Relaxed point defects in In2S3 (I41/amd)

Each is one defect in a periodic cell, named by the atoms that it adds and removes. Nearby atoms may have rearranged, and its site needn't be the most stable one. Unless it was free, the lattice is the bulk crystal's, which may come from another functional.

Pb in place of one S atom (In32PbS47, charge -2), loosely relaxed in r2SCAN:
80
Lattice="-7.6751 -7.6751 0 7.6751 -7.6751 0 -3.8375 -3.8375 16.3348" pbc="T T T"
In -7.627 -7.737 0.14
In -3.727 -9.685 1.482
In 3.743 -9.686 1.477
S 0.018 -11.342 2.425
S -0.005 -7.611 2.53
S 0.008 -4.015 2.513
In -1.803 -5.827 2.639
In 1.809 -5.84 2.631
In 1.653 -13.375 2.695
In -1.635 -13.349 2.724
S -3.723 -7.627 2.842
S 3.727 -7.628 2.846
S -3.808 -11.748 2.88
S -3.856 -4.071 2.877
Pb -7.684 -8.096 3.022
S -2.08 -5.733 5.319
S 2.063 -5.733 5.319
In -3.826 -7.788 5.446
In 3.812 -7.794 5.442
S -2.156 -13.381 5.522
In -3.84 -11.357 5.494
In 3.809 -11.358 5.495
S -5.538 -5.703 5.504
S -5.676 -9.566 5.628
S 5.649 -9.58 5.642
S -2.001 -9.574 5.651
S 1.975 -9.569 5.65
In -0.004 -13.38 6.732
In -0.01 -5.727 6.675
S -3.839 -7.698 8.141
S 3.814 -7.702 8.138
In -1.943 -17.23 8.187
S -7.689 -11.424 8.188
S -3.879 -11.412 8.165
S -0.01 -11.413 8.232
S 3.847 -11.416 8.17
In -5.762 -9.552 8.177
In -1.942 -9.568 8.181
In 1.914 -9.567 8.18
S -7.683 -7.713 8.203
S -0.014 -7.695 8.184
In -3.838 -13.404 9.632
In -3.845 -5.729 9.646
S -9.518 -9.558 10.72
S -5.843 -9.572 10.715
S -1.852 -9.56 10.718
S 1.841 -9.543 10.718
In -7.666 -7.786 10.844
In -0.016 -7.78 10.825
In -7.692 -11.341 10.854
In 0.009 -11.32 10.879
S -5.936 -13.396 10.955
S -1.744 -13.393 10.961
S 1.759 -13.388 11.003
S -1.765 -5.721 10.994
S 0.016 -15.148 13.419
S -0.012 -7.475 13.408
S -7.666 -11.653 13.458
S -0.001 -11.65 13.47
In -5.615 -13.413 13.592
In -2.059 -13.42 13.6
S -3.841 -15.249 13.692
S -3.834 -11.595 13.732
S -3.837 -7.593 13.743
In -2.051 -5.752 13.672
In -5.614 -5.737 13.688
S -3.823 -3.952 13.877
In -7.658 -9.543 14.809
In 0.016 -9.532 14.828
In -3.844 -15.441 16.247
S -5.683 -13.45 16.213
S -1.986 -13.449 16.215
S -1.898 -17.233 16.283
In -3.832 -11.57 16.309
S -5.676 -9.651 16.313
S -1.986 -9.65 16.311
S 1.925 -9.586 16.306
In -3.835 -7.714 16.293
S -5.821 -5.936 16.281
S -1.832 -5.946 16.271

Pb in place of one S atom (In32PbS47), loosely relaxed in r2SCAN:
80
Lattice="-7.6751 -7.6751 0 7.6751 -7.6751 0 -3.8375 -3.8375 16.3348" pbc="T T T"
In 7.424 -7.487 0.036
S -1.875 -5.747 0.001
S 1.818 -5.712 0.023
In -0.043 -3.804 0.022
S -5.913 -9.484 0.322
In -3.712 -9.667 1.483
In 3.776 -9.705 1.482
In -1.858 -13.455 2.492
S -0.141 -11.625 2.48
S 0.086 -7.636 2.505
S -0.076 -4.043 2.576
In 1.695 -13.527 2.733
In -1.799 -5.9 2.676
In 1.796 -5.802 2.694
S 3.872 -7.573 2.81
S -3.862 -11.733 2.858
Pb -7.34 -8.492 2.91
S -3.624 -7.662 2.91
S -3.901 -4.083 2.861
S -1.991 -13.488 5.244
S -2.057 -5.751 5.339
S 2.122 -5.752 5.325
In -3.776 -11.392 5.476
In 3.835 -11.367 5.474
In -3.77 -7.808 5.523
In 3.875 -7.8 5.473
S -5.496 -5.738 5.485
S -5.633 -9.586 5.621
S 2.028 -9.556 5.619
S 5.696 -9.59 5.6
S -1.955 -9.62 5.652
In 0.04 -13.407 6.706
In 0.023 -5.746 6.678
S -3.831 -11.475 8.125
S 3.863 -11.402 8.146
S 3.863 -7.711 8.129
S -7.656 -11.441 8.183
S 0.017 -11.438 8.203
In -9.569 -9.576 8.17
In -5.734 -9.586 8.181
In -1.913 -9.599 8.183
In 1.93 -9.552 8.167
S -7.657 -7.726 8.192
S -3.817 -7.724 8.172
S 0.001 -7.706 8.192
In -3.835 -5.714 9.627
In -3.834 -13.428 9.652
S -9.514 -9.568 10.717
S -5.829 -9.598 10.72
S -1.844 -9.578 10.717
S 1.829 -9.539 10.718
In -7.696 -11.348 10.847
In 0.018 -11.337 10.845
In -7.661 -7.808 10.84
In -0.036 -7.776 10.844
S -5.937 -13.4 10.984
S -1.736 -13.411 10.975
S 1.76 -13.405 10.997
S -1.776 -5.71 11.014
S 0.011 -15.151 13.453
S -7.694 -11.653 13.505
S -0.027 -11.654 13.464
S -0.066 -7.408 13.475
In -5.604 -13.408 13.599
In -2.072 -13.413 13.597
In -5.627 -5.751 13.642
S -3.841 -15.244 13.721
S -3.836 -11.562 13.734
In -2.087 -5.632 13.682
S 3.773 -11.555 13.834
S -3.779 -7.52 13.82
In -0.15 -9.537 14.741
In -7.72 -9.545 14.848
S -5.867 -17.091 16.213
S -5.682 -13.403 16.239
S -2 -17.222 16.313
In -3.799 -15.309 16.281
S -1.981 -13.392 16.265
In -3.838 -11.473 16.281
S -5.796 -5.807 16.283

Pb in place of one S atom (In32PbS47, charge +2), loosely relaxed in r2SCAN:
80
Lattice="-7.6751 -7.6751 0 7.6751 -7.6751 0 -3.8375 -3.8375 16.3348" pbc="T T T"
In -0.149 -11.492 0.031
S 1.826 -5.693 -0.001
S 5.727 -5.749 0.014
S 1.713 -1.806 0.024
S 1.803 -13.435 0.059
S -1.9 -5.713 0.052
In 3.771 -9.504 1.397
In -3.922 -9.589 1.459
S 0.047 -7.524 2.535
S -0.031 -3.946 2.516
In -1.299 -14.096 2.621
In 2.018 -13.08 2.621
S -0.057 -11.752 2.566
In 1.893 -5.714 2.639
In -1.812 -5.842 2.685
S -3.836 -11.638 2.8
S -3.972 -7.472 2.842
S 3.862 -7.513 2.838
S -3.693 -3.877 2.858
Pb -7.593 -9.217 3.855
S -2.012 -13.508 5.243
S -5.627 -5.782 5.276
S -2.072 -5.72 5.315
S 2.097 -5.713 5.293
In -3.693 -11.423 5.372
In 3.805 -11.425 5.541
In -3.788 -7.755 5.506
In 3.797 -7.749 5.479
S -1.983 -9.556 5.588
S 2.056 -9.596 5.626
S 5.673 -9.582 5.616
S -5.568 -9.622 5.692
In -0.026 -13.419 6.725
In 0.038 -5.733 6.7
S -3.797 -11.472 8.073
S 3.88 -11.425 8.142
In -1.891 -9.584 8.142
S -3.838 -7.718 8.126
S 3.877 -7.732 8.12
S -7.654 -11.423 8.196
S 0.017 -11.443 8.183
In -9.55 -9.554 8.249
In 1.938 -9.57 8.189
S -7.626 -7.75 8.199
S 0.023 -7.709 8.174
In -5.69 -9.627 8.283
In -3.835 -13.411 9.642
In -3.838 -5.747 9.651
S -1.853 -9.571 10.678
S 1.806 -9.584 10.721
In -0.044 -11.357 10.847
S -9.485 -9.579 10.766
S -5.822 -9.597 10.79
In -0.016 -7.797 10.841
In -7.663 -11.371 10.877
In -7.657 -7.806 10.885
S -5.923 -13.419 10.999
S -1.763 -13.435 11.009
S 1.726 -13.413 10.97
S -1.749 -5.74 10.985
S -0.034 -15.17 13.521
S -7.71 -11.668 13.517
S -0.053 -11.675 13.481
S -0.05 -7.464 13.483
In -2.113 -13.449 13.64
In -5.661 -5.716 13.586
In -2.096 -5.725 13.611
S -3.87 -3.883 13.636
In -5.653 -13.414 13.651
S -3.884 -7.546 13.727
S -3.904 -15.263 13.826
S -3.867 -11.594 13.785
In -0.04 -9.569 14.793
In -7.712 -9.585 14.861
In 3.723 -11.396 16.122
In -3.883 -7.647 16.24
S -5.756 -13.37 16.331
S -2.051 -13.444 16.314
S 1.969 -13.375 16.291
In -3.851 -11.475 16.314

Pb in place of one S atom (In32PbS47, charge +4), loosely relaxed in r2SCAN:
80
Lattice="-7.6751 -7.6751 0 7.6751 -7.6751 0 -3.8375 -3.8375 16.3348" pbc="T T T"
S -1.827 -13.458 0.051
S 1.827 -13.459 0.057
S -1.877 -5.694 0.075
S 1.87 -5.693 0.064
In -3.869 -9.5 1.353
In 3.861 -9.498 1.35
S -0.001 -11.749 2.542
S 0.001 -7.579 2.523
In -2.058 -13.145 2.624
In 2.059 -13.14 2.633
S -0.001 -3.919 2.585
In -1.803 -5.82 2.706
In 1.809 -5.816 2.692
S -3.97 -11.545 2.826
S -3.941 -7.474 2.827
S 3.943 -7.473 2.824
S -3.703 -3.866 2.827
Pb -7.674 -9.17 3.855
S -2.042 -13.467 5.245
S -5.629 -5.797 5.247
S -2.09 -5.743 5.307
S 2.092 -5.742 5.301
In -3.814 -11.442 5.538
In 3.819 -11.441 5.537
In -3.829 -7.78 5.5
In 3.83 -7.77 5.503
S -5.695 -9.61 5.624
S -2.076 -9.608 5.593
S 2.084 -9.602 5.593
S 5.693 -9.606 5.624
In -0.001 -13.406 6.72
In 0.005 -5.734 6.713
S -3.866 -11.437 8.128
S 3.866 -11.44 8.127
S -3.881 -7.741 8.107
S 0.01 -7.729 8.15
S 3.876 -7.742 8.112
S -7.67 -11.427 8.198
S -0.006 -11.433 8.158
In -1.916 -9.57 8.159
In 1.918 -9.583 8.161
S -7.68 -7.737 8.184
In -9.577 -9.587 8.29
In -5.772 -9.581 8.295
In -3.842 -5.762 9.648
In -3.841 -13.431 9.653
S -1.828 -9.582 10.693
S 1.832 -9.594 10.695
In -0.01 -11.36 10.831
S -9.511 -9.59 10.799
S -5.844 -9.584 10.806
In 0.014 -7.823 10.825
In -7.669 -11.365 10.889
In -7.688 -7.813 10.886
S -1.723 -5.772 10.948
S -5.928 -13.43 11.001
S -1.752 -13.424 11
S 1.717 -13.442 10.951
S -3.841 -3.927 13.432
S -0.017 -15.166 13.538
S -7.694 -11.703 13.525
S 0.005 -11.68 13.491
S 0.005 -7.51 13.502
In -2.061 -5.806 13.541
In -5.611 -13.427 13.616
In -2.076 -13.396 13.611
In -5.634 -5.783 13.55
S -3.832 -15.26 13.784
S -3.853 -11.571 13.773
S -3.855 -7.597 13.755
In -7.651 -9.603 14.824
In -0.026 -9.6 14.821
In 3.844 -11.371 15.841
In -3.833 -15.301 16.295
S -5.694 -13.415 16.313
S -1.988 -13.403 16.309
In -3.845 -11.452 16.289
In -3.845 -7.639 16.274
S -5.577 -5.62 16.32
S -2.1 -5.629 16.318

Pb in place of one S atom (In32PbS47, charge -1, atomic moments summing to 0.6 μB), loosely relaxed in r2SCAN:
80
Lattice="-7.6751 -7.6751 0 7.6751 -7.6751 0 -3.8375 -3.8375 16.3348" pbc="T T T"
In -7.654 -7.677 0.145
In -3.752 -9.671 1.468
In 3.773 -9.678 1.472
S 0.007 -11.655 2.473
S -0.004 -7.576 2.537
S 0.011 -3.935 2.52
In -1.797 -13.511 2.613
In -5.893 -5.907 2.617
In -1.79 -5.767 2.664
In 1.791 -5.787 2.658
S -3.822 -11.737 2.866
S -3.663 -7.618 2.856
S 3.693 -7.611 2.856
S -3.856 -4.067 2.866
Pb -7.699 -8.191 3.108
S -2.082 -5.724 5.328
S 2.074 -5.727 5.326
S -2.119 -13.421 5.411
S -5.555 -5.736 5.43
In -3.804 -11.368 5.494
In 3.78 -11.367 5.492
In -3.81 -7.789 5.486
In 3.8 -7.797 5.483
S -5.652 -9.58 5.625
S -1.981 -9.577 5.648
S 1.959 -9.571 5.644
S 5.631 -9.589 5.643
In -0.002 -13.393 6.712
In -0.007 -5.73 6.684
In -1.944 -17.241 8.193
S -7.685 -11.425 8.188
S -3.863 -11.432 8.159
S -0.012 -11.429 8.219
S 3.837 -11.425 8.164
In -5.759 -9.562 8.175
In -1.938 -9.576 8.18
In 1.91 -9.571 8.179
S -7.682 -7.716 8.193
S -3.84 -7.701 8.155
S -0.013 -7.698 8.188
S 3.82 -7.704 8.153
In -3.837 -13.407 9.649
In -3.842 -5.726 9.653
S -9.512 -9.563 10.727
S -5.829 -9.567 10.715
S -1.851 -9.566 10.714
S 1.828 -9.551 10.716
In -7.662 -7.786 10.842
In -0.02 -7.78 10.832
In -7.674 -11.338 10.852
In -0.001 -11.332 10.87
S -5.93 -13.399 10.98
S -1.746 -13.402 10.984
S 1.756 -13.389 11.006
S -1.759 -5.712 11.001
S 0.019 -15.138 13.439
S -0.018 -7.459 13.431
S -7.649 -11.658 13.471
S -0.014 -11.657 13.477
In -5.601 -13.423 13.618
In -2.066 -13.428 13.626
S -3.834 -15.268 13.715
S -3.832 -7.571 13.75
In -5.61 -5.718 13.675
In -2.058 -5.719 13.666
S -3.831 -11.588 13.752
S -3.833 -3.922 13.881
In -7.63 -9.546 14.799
In -0.032 -9.538 14.798
S -1.89 -17.228 16.267
In -3.835 -15.429 16.269
S -5.662 -13.452 16.267
S -2 -13.449 16.272
In -3.83 -11.538 16.316
S -5.674 -9.62 16.332
S -1.989 -9.612 16.329
S 1.9 -9.566 16.269
In -3.836 -7.692 16.286
S -5.783 -5.864 16.296
S -1.885 -5.856 16.302

Pb in place of one S atom (In32PbS47, charge +1, atomic moments summing to 0.6 μB), loosely relaxed in r2SCAN:
80
Lattice="-7.6751 -7.6751 0 7.6751 -7.6751 0 -3.8375 -3.8375 16.3348" pbc="T T T"
S -1.956 -13.379 0.005
S 1.892 -13.398 0.02
S -1.884 -5.787 0
S 1.836 -5.753 0.062
In -0.099 -15.308 0.176
S 1.915 -1.99 0.156
In -3.616 -9.65 1.423
In 3.83 -9.613 1.436
S -0.135 -11.628 2.493
S -0.045 -7.581 2.538
S -0.109 -3.961 2.524
In -2.027 -13.244 2.595
In -1.906 -5.836 2.643
In 1.781 -13.29 2.665
In 1.737 -5.8 2.721
S -3.893 -7.627 2.842
S 3.883 -7.515 2.819
S -3.966 -11.631 2.895
Pb -6.847 -8.952 2.907
S -3.865 -3.989 2.856
S -2.053 -13.453 5.263
S -5.601 -5.767 5.345
S -2.104 -5.756 5.306
S 2.077 -5.749 5.322
In 3.856 -11.363 5.504
In -3.818 -7.795 5.538
In 3.866 -7.815 5.474
In -3.831 -11.394 5.552
S -2.023 -9.601 5.62
S 2.028 -9.58 5.595
S 5.718 -9.58 5.571
S -5.683 -9.581 5.671
In 0.004 -13.408 6.71
In -0.019 -5.742 6.693
S 3.848 -11.424 8.128
S 3.854 -7.712 8.115
In -1.901 -17.245 8.159
S -7.682 -11.439 8.193
S -3.847 -11.449 8.158
S 0.002 -11.428 8.186
In -5.757 -9.57 8.244
In -1.914 -9.579 8.176
In 1.923 -9.558 8.155
S -7.679 -7.71 8.207
S -3.843 -7.712 8.163
S -0.009 -7.713 8.184
In -3.834 -5.715 9.647
In -3.828 -13.439 9.653
S -9.539 -9.565 10.71
S -1.847 -9.579 10.715
S 1.833 -9.552 10.7
S -5.859 -9.585 10.758
In -7.724 -11.346 10.862
In 0.011 -11.335 10.852
In -7.696 -7.797 10.866
In -0.028 -7.796 10.858
S -5.94 -13.406 10.966
S -1.734 -13.403 10.985
S 1.761 -13.392 11.004
S -1.765 -5.726 11.023
S 0.032 -15.124 13.476
In -5.57 -13.412 13.545
S -7.665 -11.666 13.503
S 0.004 -11.648 13.488
S -0.021 -7.442 13.492
In -2.035 -13.407 13.623
In -5.581 -5.701 13.623
S -3.805 -15.26 13.699
S -3.804 -11.572 13.747
In -2.054 -5.673 13.689
S -3.79 -7.55 13.753
S -3.828 -3.885 13.923
In -7.704 -9.54 14.802
In -0.084 -9.544 14.801
In -3.808 -15.401 16.225
S -5.608 -13.444 16.207
S -1.989 -13.431 16.304
In -3.812 -11.505 16.293
In -3.874 -7.725 16.257
S -5.74 -5.83 16.279

Pb in place of one S atom (In32PbS47, charge +3, atomic moments summing to 0.7 μB), relaxed in r2SCAN:
80
Lattice="-7.6751 -7.6751 0 7.6751 -7.6751 0 -3.8375 -3.8375 16.3348" pbc="T T T"
In -0.001 -3.864 0.029
In -7.67 -7.671 0.094
In -3.846 -9.569 1.442
In 3.846 -9.536 1.377
S 0.02 -11.579 2.507
S 0.016 -7.609 2.509
S -0.016 -15.263 2.615
In -1.764 -5.805 2.643
In 1.765 -5.753 2.641
S -0.025 -3.933 2.562
In -1.769 -13.385 2.652
In 1.762 -13.436 2.652
S -3.828 -3.992 2.67
S -3.852 -11.67 2.775
S -3.851 -7.487 2.814
S 3.851 -7.491 2.784
In 3.852 -11.358 5.168
S -2.097 -13.408 5.29
S -5.537 -5.701 5.318
S -2.133 -5.716 5.315
S 2.096 -5.748 5.283
In -3.85 -11.337 5.389
In 3.846 -7.784 5.383
S -5.708 -9.582 5.536
S -1.988 -9.582 5.523
In -3.849 -7.829 5.46
S 2.039 -9.633 5.565
S 5.657 -9.629 5.566
In 0.008 -13.29 6.59
In -0.002 -5.617 6.587
In -1.676 -16.972 7.995
In -2.009 -9.539 8.049
In 1.689 -9.298 7.993
S -3.838 -11.476 8.078
In -5.661 -9.539 8.062
S 3.842 -7.776 8.067
S -7.686 -11.364 8.161
S 0.016 -11.358 8.158
S -3.834 -7.719 8.199
S -7.555 -7.574 8.17
S -0.112 -7.58 8.162
In -3.84 -13.442 9.558
S -9.425 -9.528 10.555
S 1.758 -9.526 10.555
S -5.848 -9.537 10.677
S -1.823 -9.535 10.666
In -7.638 -11.467 10.801
In -0.034 -11.462 10.797
In -3.833 -7.774 10.901
In -7.64 -7.678 10.866
In -0.03 -7.677 10.856
S 1.819 -13.458 10.979
S -5.885 -13.435 10.965
S -1.788 -13.433 10.959
Pb 3.841 -11.326 11.022
S -1.818 -5.786 10.982
S -7.674 -11.664 13.439
S -0.008 -11.657 13.436
S -0.044 -15.205 13.48
S 0.037 -7.531 13.474
In -5.604 -13.414 13.641
In -2.088 -13.408 13.62
S -3.843 -7.574 13.647
In -5.715 -5.784 13.618
In -1.964 -5.79 13.63
S -3.842 -15.258 13.741
S -3.848 -11.576 13.737
S -3.837 -3.953 13.706
In -7.682 -9.614 14.85
In 0.006 -9.609 14.851
S -1.973 -13.422 16.246
S -2.021 -5.751 16.245
S -5.642 -5.748 16.226
S -5.677 -17.301 16.323
S -2 -17.301 16.32
In -3.84 -15.352 16.294
S -5.715 -13.43 16.273
In -3.844 -11.515 16.295
S -5.69 -9.581 16.313
S -1.988 -9.578 16.312
